Crystal record: Sc5P4Sb (R-3m)

Sc5P4Sb was modelled from Y5P4Sb (R-3m; itself a constructed crystal) by replacing Y by Sc.

We optimised the atoms and lattice with plane-wave r2SCAN in VASP, keeping the symmetry. For comparison we relaxed it with PBEsol (VASP) and the machine-learned potential SevenNet-l3i5.

Computing times, on virtual CPUs of a shared Intel Xeon server
Method | k-points | One run
r2SCAN (VASP) | 8×8×8 | 2 min on 6 CPUs
PBEsol (VASP) | 8×8×8 | 67 s on 8 CPUs
MGGAC (VASP) | 8×8×8 | 4.3 min on 2 CPUs
HSE06 (VASP) | 8×8×8 | 2 h on 16 CPUs
SevenNet-l3i5 | n/a | under 1 s on 1 CPU
One run is the wall time to compute the 10-atom cell from scratch, at fixed geometry with those k-points, plus any analysis of its bands, orbitals and charges, which differs between methods. HSE06 (VASP) takes its exact exchange from every second k-point along each axis.

The formation energy's elemental references include orthorhombic P. The density of states is a broadened average over interpolated bands, and can be 20% or more from the value at the Fermi level itself.

data_Sc5P4Sb
_symmetry_space_group_name_H-M 'R-3m'
_symmetry_Int_Tables_number 166
_cell_length_a 3.809
_cell_length_b 3.809
_cell_length_c 47.828
_cell_angle_alpha 90
_cell_angle_beta 90
_cell_angle_gamma 120
loop_
_atom_site_label
_atom_site_fract_x
_atom_site_fract_y
_atom_site_fract_z
P1 0 0 0.0959
P2 0 0 0.3014
Sc1 0 0 0
Sc2 0 0 0.2073
Sc3 0 0 0.3965
Sb1 0 0 0.5

At 0 K, SevenNet-l3i5 finds no imaginary vibration in a supercell of 40 atoms.

Formation energy (eV/atom): r2SCAN gives −1.571, PBEsol gives −1.427, SevenNet-l3i5 gives −1.388
Volume per atom (Å³): r2SCAN gives 20.03, PBEsol gives 19.26, SevenNet-l3i5 gives 19.93
Bulk modulus (GPa): SevenNet-l3i5 gives 90
Density of states at E_F (states/eV per atom): r2SCAN gives 0.17, PBEsol gives 0.21

It has no band gap in r2SCAN, and the states at the Fermi level are mainly Sc d and Sb p. It has none in HSE06 either.